Relaxed structures from a DFT study of SiCl2SiCl3 adsorbed on Si-terminated CoSi2(111) precovered with 2.0 Co(Cp) per nm²

They can include metastable forms and reference structures, such as a clean host or a free molecule. Learned potentials proposed many of the starting structures, and made any amorphous part.

A slab (C15Cl5Co51H15Si98), relaxed in rev-vdW-DF2 with the first 72 atoms held:
184
Lattice="13.1029 0 0 -6.5515 11.3475 0 0 0 30" pbc="T T F"
Si 4.368 0 6
Si 10.919 0 6
Si 1.092 1.891 6
Si 7.643 1.891 6
Si -2.184 3.783 6
Si 4.368 3.783 6
Si 1.092 5.674 6
Si 7.643 5.674 6
Si -2.184 7.565 6
Si 4.368 7.565 6
Si -5.46 9.456 6
Si 1.092 9.456 6
Co 2.184 0 6.772
Co 8.735 0 6.772
Co -1.092 1.891 6.772
Co 5.46 1.891 6.772
Co 2.184 3.783 6.772
Co 8.735 3.783 6.772
Co -1.092 5.674 6.772
Co 5.459 5.674 6.772
Co -4.368 7.565 6.772
Co 2.184 7.565 6.772
Co -1.092 9.456 6.772
Co 5.459 9.456 6.772
Si 0 0 7.544
Si 6.551 0 7.544
Si 3.276 1.891 7.544
Si 9.827 1.891 7.544
Si 0 3.783 7.544
Si 6.551 3.783 7.544
Si -3.276 5.674 7.544
Si 3.276 5.674 7.544
Si 0 7.565 7.544
Si 6.551 7.565 7.544
Si -3.276 9.456 7.544
Si 3.276 9.456 7.544
Si 2.184 0 9.088
Si 8.735 0 9.088
Si -1.092 1.891 9.088
Si 5.46 1.891 9.088
Si 2.184 3.783 9.088
Si 8.735 3.783 9.088
Si -1.092 5.674 9.088
Si 5.459 5.674 9.088
Si -4.368 7.565 9.088
Si 2.184 7.565 9.088
Si -1.092 9.456 9.088
Si 5.459 9.456 9.088
Co 0 0 9.861
Co 6.551 0 9.861
Co 3.276 1.891 9.861
Co 9.827 1.891 9.861
Co 0 3.783 9.861
Co 6.551 3.783 9.861
Co -3.276 5.674 9.861
Co 3.276 5.674 9.861
Co 0 7.565 9.861
Co 6.551 7.565 9.861
Co -3.276 9.456 9.861
Co 3.276 9.456 9.861
Si 4.368 0 10.633
Si 10.919 0 10.633
Si 1.092 1.891 10.633
Si 7.643 1.891 10.633
Si -2.184 3.783 10.633
Si 4.368 3.783 10.633
Si 1.092 5.674 10.633
Si 7.643 5.674 10.633
Si -2.184 7.565 10.633
Si 4.368 7.565 10.633
Si -5.46 9.456 10.633
Si 1.092 9.456 10.633
Si 13.098 0.003 12.18
Si 3.286 1.884 12.177
Si 9.837 1.904 12.175
Si 0.01 3.811 12.183
Si 6.544 3.786 12.178
Si -3.274 5.672 12.177
Si 3.272 5.675 12.177
Si 0.021 7.567 12.18
Si 6.527 7.567 12.185
Si -3.274 9.461 12.177
Si 3.274 9.46 12.177
Si 0.009 11.322 12.183
Co 10.916 0.012 12.947
Co 1.095 1.903 12.901
Co 7.645 1.886 12.9
Co 4.363 3.777 12.949
Co 7.639 5.675 12.936
Co -2.17 7.567 12.907
Co 7.637 9.46 12.937
Co -2.173 3.795 12.957
Co 1.105 5.694 13.001
Co 4.339 7.567 12.97
Co 1.107 9.44 13.002
Co -2.172 11.34 12.957
Si 2.186 0.003 13.695
Si 8.737 0.004 13.711
Si -1.085 1.902 13.71
Si 5.466 1.888 13.71
Si 2.184 3.784 13.714
Si 8.737 3.785 13.695
Si -1.083 5.681 13.736
Si 5.451 5.677 13.713
Si -4.368 7.568 13.671
Si -1.083 9.453 13.732
Si 5.451 9.457 13.711
Si 2.185 7.565 13.804
Si 1.092 1.893 15.144
Si 7.644 1.887 15.143
Si -2.187 7.564 15.149
Si 10.919 0.024 15.233
Si 4.367 3.754 15.237
Si 7.638 5.672 15.229
Si 7.636 9.456 15.23
Si 4.374 0.001 15.252
Si -2.175 3.782 15.254
Si 1.095 5.684 15.315
Si 4.335 7.562 15.277
Si 1.1 9.44 15.317
Co 2.157 0.053 16.017
Co 8.708 0.051 16.039
Co 2.153 3.725 16.045
Co 8.711 3.727 16.013
Co 5.442 5.675 16.03
Co -4.329 7.565 15.974
Co 5.441 9.451 16.028
Co -1.023 1.901 16.052
Co 5.527 1.879 16.055
Co -1.133 5.726 16.085
Co -1.13 9.403 16.074
Co 2.189 7.56 16.339
Si 3.332 1.886 16.643
Si 9.885 1.892 16.634
Si 6.536 3.819 16.626
Si 9.777 5.633 16.611
Si 6.563 7.561 16.627
Si -3.324 9.501 16.6
Si 6.531 11.308 16.627
Si -0.019 3.823 16.684
Si 3.308 5.58 16.693
Si -0.042 7.567 16.734
Si 3.308 9.541 16.696
Si -0.016 11.304 16.677
Co 1.103 1.829 17.761
Co 7.662 1.944 17.753
Co -2.349 7.573 17.782
Si 2.396 7.513 18.547
H -4.656 8.623 19.131
H 8.859 5.975 19.256
C -3.47 6.735 19.334
C -3.691 8.147 19.278
C 1.058 0.519 19.395
H 3.27 0.91 19.414
C 2.254 1.3 19.424
C 8.79 2.557 19.401
H 9.772 3.027 19.375
C 7.536 3.241 19.387
H 7.382 4.316 19.364
H -5.556 10.783 19.361
H 9.269 0.36 19.508
C 7.11 0.972 19.516
H 12 1.123 19.45
C 8.529 1.154 19.48
C -0.056 1.415 19.455
C 6.498 2.259 19.46
H 5.431 2.468 19.463
C 0.455 2.747 19.521
C 1.884 2.679 19.502
H 2.561 3.528 19.543
C -2.433 8.796 19.483
H -2.263 9.87 19.507
H 6.598 0.018 19.608
H -0.132 3.657 19.609
Cl 1.323 5.965 19.613
C -2.077 6.517 19.568
Cl 1.663 9.243 19.621
H -1.582 5.554 19.652
C -1.44 7.789 19.663
H -0.394 7.966 19.878
Cl 5.811 8.556 19.985
Si 4.188 7.249 20.12
Cl 4.977 5.319 20.161
Cl 3.484 7.538 22.045

A slab (C15Cl5Co51H15Si98), relaxed in rev-vdW-DF2 with the first 72 atoms held:
184
Lattice="13.1029 0 0 -6.5515 11.3475 0 0 0 30" pbc="T T F"
Si 4.368 0 6
Si 10.919 0 6
Si 1.092 1.891 6
Si 7.643 1.891 6
Si -2.184 3.783 6
Si 4.368 3.783 6
Si 1.092 5.674 6
Si 7.643 5.674 6
Si -2.184 7.565 6
Si 4.368 7.565 6
Si -5.46 9.456 6
Si 1.092 9.456 6
Co 2.184 0 6.772
Co 8.735 0 6.772
Co -1.092 1.891 6.772
Co 5.46 1.891 6.772
Co 2.184 3.783 6.772
Co 8.735 3.783 6.772
Co -1.092 5.674 6.772
Co 5.459 5.674 6.772
Co -4.368 7.565 6.772
Co 2.184 7.565 6.772
Co -1.092 9.456 6.772
Co 5.459 9.456 6.772
Si 0 0 7.544
Si 6.551 0 7.544
Si 3.276 1.891 7.544
Si 9.827 1.891 7.544
Si 0 3.783 7.544
Si 6.551 3.783 7.544
Si -3.276 5.674 7.544
Si 3.276 5.674 7.544
Si 0 7.565 7.544
Si 6.551 7.565 7.544
Si -3.276 9.456 7.544
Si 3.276 9.456 7.544
Si 2.184 0 9.088
Si 8.735 0 9.088
Si -1.092 1.891 9.088
Si 5.46 1.891 9.088
Si 2.184 3.783 9.088
Si 8.735 3.783 9.088
Si -1.092 5.674 9.088
Si 5.459 5.674 9.088
Si -4.368 7.565 9.088
Si 2.184 7.565 9.088
Si -1.092 9.456 9.088
Si 5.459 9.456 9.088
Co 0 0 9.861
Co 6.551 0 9.861
Co 3.276 1.891 9.861
Co 9.827 1.891 9.861
Co 0 3.783 9.861
Co 6.551 3.783 9.861
Co -3.276 5.674 9.861
Co 3.276 5.674 9.861
Co 0 7.565 9.861
Co 6.551 7.565 9.861
Co -3.276 9.456 9.861
Co 3.276 9.456 9.861
Si 4.368 0 10.633
Si 10.919 0 10.633
Si 1.092 1.891 10.633
Si 7.643 1.891 10.633
Si -2.184 3.783 10.633
Si 4.368 3.783 10.633
Si 1.092 5.674 10.633
Si 7.643 5.674 10.633
Si -2.184 7.565 10.633
Si 4.368 7.565 10.633
Si -5.46 9.456 10.633
Si 1.092 9.456 10.633
Si 0.008 0.004 12.176
Si 6.545 0.009 12.176
Si 3.275 1.884 12.18
Si 9.813 1.879 12.185
Si 0.004 3.776 12.182
Si 6.559 3.779 12.179
Si 3.274 5.68 12.182
Si 9.821 5.67 12.178
Si -0.002 7.575 12.184
Si 6.557 7.558 12.181
Si -3.259 9.465 12.183
Si 3.27 9.462 12.184
Co 10.93 0 12.942
Co 4.372 3.777 12.907
Co 10.911 3.774 12.908
Co 1.092 5.677 12.943
Co -2.189 7.559 12.941
Co 4.37 7.568 12.947
Co -5.449 9.46 12.911
Co 4.365 0.011 12.981
Co 1.099 1.885 12.96
Co 7.637 1.896 12.98
Co 7.647 5.667 12.96
Co 1.084 9.47 12.952
Si 2.189 0.001 13.743
Si 8.74 0.002 13.713
Si -1.089 1.887 13.713
Si 5.461 1.893 13.739
Si 2.187 3.784 13.706
Si 8.733 3.779 13.738
Si -1.097 5.67 13.687
Si 5.461 5.672 13.707
Si -4.365 7.562 13.717
Si 2.18 7.576 13.708
Si -1.096 9.456 13.715
Si 5.467 9.459 13.694
Si 4.371 3.768 15.157
Si 10.909 3.77 15.153
Si 1.078 5.678 15.24
Si -2.191 7.553 15.243
Si 4.367 7.573 15.244
Si -5.448 9.455 15.157
Si 4.38 11.343 15.243
Si 4.366 0.008 15.301
Si 1.101 1.878 15.259
Si 7.633 1.891 15.299
Si 7.645 5.656 15.259
Si 1.081 9.47 15.266
Co -1.113 1.939 16.045
Co 2.24 3.776 16.029
Co -1.127 5.616 15.998
Co 5.434 5.613 16.027
Co 2.171 7.58 16.023
Co -1.101 9.438 16.017
Co 5.522 9.453 16.009
Co 2.202 11.34 16.014
Co 5.424 1.947 16.077
Co 8.799 3.787 16.093
Co 8.698 7.603 16.051
Co -4.41 11.292 16.094
Si 0.057 3.789 16.593
Si 3.247 5.722 16.605
Si 6.511 7.512 16.607
Si 13.061 0.033 16.663
Si 3.25 1.861 16.695
Si 9.819 1.852 16.678
Si 6.592 3.783 16.693
Si -3.286 5.723 16.657
Si -0.016 7.541 16.654
Si -3.245 9.441 16.683
Si 3.302 9.457 16.651
Si 0.002 11.344 16.738
Co -2.111 3.786 17.751
Co 4.276 3.919 17.785
Co 7.603 9.388 17.763
Si 0.169 11.067 19.054
H -0.138 2.433 19.331
H 1.892 4.369 19.303
H -0.125 5.147 19.289
C 3.936 5.293 19.335
H 3.712 6.356 19.26
H 5.55 8.145 19.344
C -1.011 3.081 19.383
C 2.966 4.241 19.388
C -1.001 4.511 19.36
H 8.026 7.048 19.352
C 7.797 8.109 19.405
C 6.489 8.688 19.389
C 10.735 2.651 19.486
C 9.905 3.817 19.532
C 5.229 4.697 19.471
C -2.352 4.967 19.455
H 6.178 5.229 19.478
H -2.664 6.008 19.498
C -4.351 9.167 19.495
C 6.634 10.108 19.468
C -5.071 10.403 19.533
H 5.817 10.826 19.504
H 1.926 0.044 19.592
H 10.393 1.623 19.55
C 3.658 3.006 19.564
C 5.055 3.289 19.622
H 8.821 3.819 19.6
H -3.272 9.056 19.562
H 3.208 2.024 19.672
H 5.848 2.566 19.771
Cl 7.845 1.243 20.026
Cl -1.707 11.171 20.042
Cl 0.134 7.516 20.246
Cl 3.112 9.058 20.181
Si 1.071 9.355 20.429
Cl 0.832 9.889 22.409

A slab (C15Cl5Co51H15Si98), relaxed in rev-vdW-DF2 with the first 72 atoms held:
184
Lattice="13.1029 0 0 -6.5515 11.3475 0 0 0 30" pbc="T T F"
Si 4.368 0 6
Si 10.919 0 6
Si 1.092 1.891 6
Si 7.643 1.891 6
Si -2.184 3.783 6
Si 4.368 3.783 6
Si 1.092 5.674 6
Si 7.643 5.674 6
Si -2.184 7.565 6
Si 4.368 7.565 6
Si -5.46 9.456 6
Si 1.092 9.456 6
Co 2.184 0 6.772
Co 8.735 0 6.772
Co -1.092 1.891 6.772
Co 5.46 1.891 6.772
Co 2.184 3.783 6.772
Co 8.735 3.783 6.772
Co -1.092 5.674 6.772
Co 5.459 5.674 6.772
Co -4.368 7.565 6.772
Co 2.184 7.565 6.772
Co -1.092 9.456 6.772
Co 5.459 9.456 6.772
Si 0 0 7.544
Si 6.551 0 7.544
Si 3.276 1.891 7.544
Si 9.827 1.891 7.544
Si 0 3.783 7.544
Si 6.551 3.783 7.544
Si -3.276 5.674 7.544
Si 3.276 5.674 7.544
Si 0 7.565 7.544
Si 6.551 7.565 7.544
Si -3.276 9.456 7.544
Si 3.276 9.456 7.544
Si 2.184 0 9.088
Si 8.735 0 9.088
Si -1.092 1.891 9.088
Si 5.46 1.891 9.088
Si 2.184 3.783 9.088
Si 8.735 3.783 9.088
Si -1.092 5.674 9.088
Si 5.459 5.674 9.088
Si -4.368 7.565 9.088
Si 2.184 7.565 9.088
Si -1.092 9.456 9.088
Si 5.459 9.456 9.088
Co 0 0 9.861
Co 6.551 0 9.861
Co 3.276 1.891 9.861
Co 9.827 1.891 9.861
Co 0 3.783 9.861
Co 6.551 3.783 9.861
Co -3.276 5.674 9.861
Co 3.276 5.674 9.861
Co 0 7.565 9.861
Co 6.551 7.565 9.861
Co -3.276 9.456 9.861
Co 3.276 9.456 9.861
Si 4.368 0 10.633
Si 10.919 0 10.633
Si 1.092 1.891 10.633
Si 7.643 1.891 10.633
Si -2.184 3.783 10.633
Si 4.368 3.783 10.633
Si 1.092 5.674 10.633
Si 7.643 5.674 10.633
Si -2.184 7.565 10.633
Si 4.368 7.565 10.633
Si -5.46 9.456 10.633
Si 1.092 9.456 10.633
Si 0.003 0.017 12.175
Si 3.27 1.898 12.176
Si 9.832 1.878 12.181
Si 0.022 3.81 12.184
Si 6.551 3.782 12.176
Si 3.27 5.698 12.177
Si 9.811 5.67 12.176
Si 0.007 7.562 12.175
Si 6.514 7.56 12.187
Si -3.276 9.454 12.176
Si 3.285 9.457 12.173
Si 0.017 11.326 12.185
Co 4.367 0.004 12.928
Co 7.648 1.885 12.937
Co -2.177 3.782 12.899
Co 4.36 3.799 12.909
Co -2.188 7.551 12.932
Co 7.628 9.456 12.902
Co 1.094 1.91 12.957
Co 1.11 5.701 13.012
Co 7.623 5.675 12.951
Co 4.337 7.574 13.026
Co 1.118 9.43 12.977
Co 4.382 11.344 12.957
Si 2.182 0.005 13.691
Si -1.086 1.897 13.716
Si 5.462 1.896 13.674
Si 2.186 3.793 13.738
Si 8.735 3.783 13.693
Si -1.092 5.668 13.7
Si 5.449 5.682 13.738
Si 8.722 7.565 13.69
Si -1.087 9.451 13.668
Si 5.46 9.457 13.739
Si 2.192 11.341 13.719
Si 2.182 7.569 13.815
Si 10.918 3.773 15.14
Si 7.633 9.456 15.145
Si 4.369 0.005 15.218
Si 10.947 0.005 15.249
Si 7.647 1.884 15.229
Si 4.366 3.782 15.151
Si 7.632 5.671 15.246
Si -2.219 7.537 15.21
Si 1.088 1.901 15.255
Si 1.115 5.687 15.327
Si 1.117 9.43 15.291
Si 4.33 7.571 15.351
Co 5.439 1.928 15.984
Co 8.792 3.781 16.016
Co -1.125 5.611 16.026
Co 8.689 7.604 16.021
Co -1.086 9.437 15.952
Co -4.405 11.303 16.007
Co 2.195 11.33 16.037
Co -1.114 1.953 16.06
Co 2.255 3.783 16.088
Co 5.423 5.612 16.079
Co 5.526 9.455 16.089
Co 2.163 7.601 16.46
Si 6.544 0.008 16.613
Si 3.263 1.828 16.615
Si 9.803 1.852 16.634
Si 6.613 3.763 16.611
Si 9.796 5.714 16.625
Si -0.112 7.534 16.63
Si -3.223 9.455 16.569
Si -0.015 0.051 16.667
Si 0.05 3.785 16.682
Si 6.532 7.517 16.677
Si 3.286 5.663 16.767
Si 3.346 9.544 16.762
Co -5.319 9.456 17.741
Co 4.436 3.664 17.775
Co 10.863 3.757 17.753
Si 1.726 7.935 18.65
H 6.399 2.164 19.247
H 3.846 1.315 19.348
C 5.525 2.804 19.344
H -3.666 7.703 19.287
Cl 0.143 9.305 19.295
C -4.026 9.916 19.326
H -3.012 10.308 19.271
H 11.561 1.548 19.426
H 8.968 2.292 19.366
C 4.168 2.353 19.383
C 11.195 2.571 19.442
C 9.821 2.966 19.389
C 9.776 4.396 19.42
H 8.875 5.004 19.406
C -4.371 8.528 19.358
C -5.236 10.672 19.435
H 1.239 0.409 19.453
C 3.326 3.498 19.533
C -1.11 3.751 19.508
C 5.516 4.228 19.475
C -1.985 4.882 19.494
H 6.39 4.874 19.495
H -1.669 5.921 19.539
C 7.315 8.427 19.488
C 6.779 9.752 19.54
H 2.242 3.498 19.585
H -0.029 3.791 19.593
C 4.159 4.657 19.587
H 6.741 7.509 19.573
H 5.732 10.014 19.645
H 3.824 5.675 19.743
Cl 1.115 6.173 19.738
Cl 3.364 10.785 20.392
Si 2.838 8.772 20.597
Cl 4.574 7.762 21.175
Cl 1.678 8.68 22.305
